Relaxed crystal structures

SrSn3Se4 (Pm), relaxed in r2SCAN:
{"group": "Pm", "cell": {"a": 4.513, "b": 4.238, "c": 12.034, "beta": 93.28}, "sites": [["Sr", "1a", 0, 0, 0], ["Sn", "1a", 0.162, 0, 0.5094], ["Sn", "1b", 0.5058, 0.5, 0.738], ["Sn", "1b", 0.6656, 0.5, 0.2478], ["Se", "1a", 0.2638, 0, 0.2562], ["Se", "1a", 0.9072, 0, 0.7411], ["Se", "1b", 0.4932, 0.5, 0.966], ["Se", "1b", 0.7696, 0.5, 0.4712]]}

SrSn3Se4 (Cmmm), relaxed in r2SCAN:
{"group": "Cmmm", "cell": {"a": 12.208, "b": 8.645, "c": 4.312}, "sites": [["Sr", "2a", 0, 0, 0], ["Sn", "2b", 0.5, 0, 0], ["Sn", "4f", 0.25, 0.25, 0.5], ["Se", "4g", 0.2523, 0, 0], ["Se", "4j", 0, 0.2542, 0.5]]}

SrSn3Se4 (Pm-3m), relaxed in r2SCAN:
{"group": "Pm-3m", "cell": {"a": 6.091}, "sites": [["Sr", "1a", 0, 0, 0], ["Sn", "3c", 0, 0.5, 0.5], ["Se", "1b", 0.5, 0.5, 0.5], ["Se", "3d", 0.5, 0, 0]]}

Ca3MgSe4 (P4/mmm), relaxed in r2SCAN:
{"group": "P4/mmm", "cell": {"a": 4.137, "c": 11.615}, "sites": [["Ca", "1a", 0, 0, 0], ["Ca", "2h", 0.5, 0.5, 0.255], ["Mg", "1b", 0, 0, 0.5], ["Se", "1c", 0.5, 0.5, 0], ["Se", "1d", 0.5, 0.5, 0.5], ["Se", "2g", 0, 0, 0.2598]]}

Ca3MgSe4 (Cmmm), relaxed in r2SCAN:
{"group": "Cmmm", "cell": {"a": 11.665, "b": 8.237, "c": 4.12}, "sites": [["Mg", "2a", 0, 0, 0], ["Ca", "2b", 0.5, 0, 0], ["Ca", "4f", 0.25, 0.25, 0.5], ["Se", "4g", 0.2441, 0, 0], ["Se", "4j", 0, 0.2367, 0.5]]}

Tl3AsSe4 (Pnma), relaxed in r2SCAN:
{"group": "Pnma", "cell": {"a": 9.318, "b": 11.227, "c": 9.534}, "sites": [["Tl", "4c", 0.1031, 0.25, 0.1119], ["Tl", "8d", 0.0683, 0.5523, 0.3081], ["As", "4c", 0.2178, 0.25, 0.5273], ["Se", "4c", 0.1874, 0.25, 0.7718], ["Se", "4c", 0.4892, 0.25, 0.0726], ["Se", "8d", 0.1526, 0.5803, 0.9663]]}
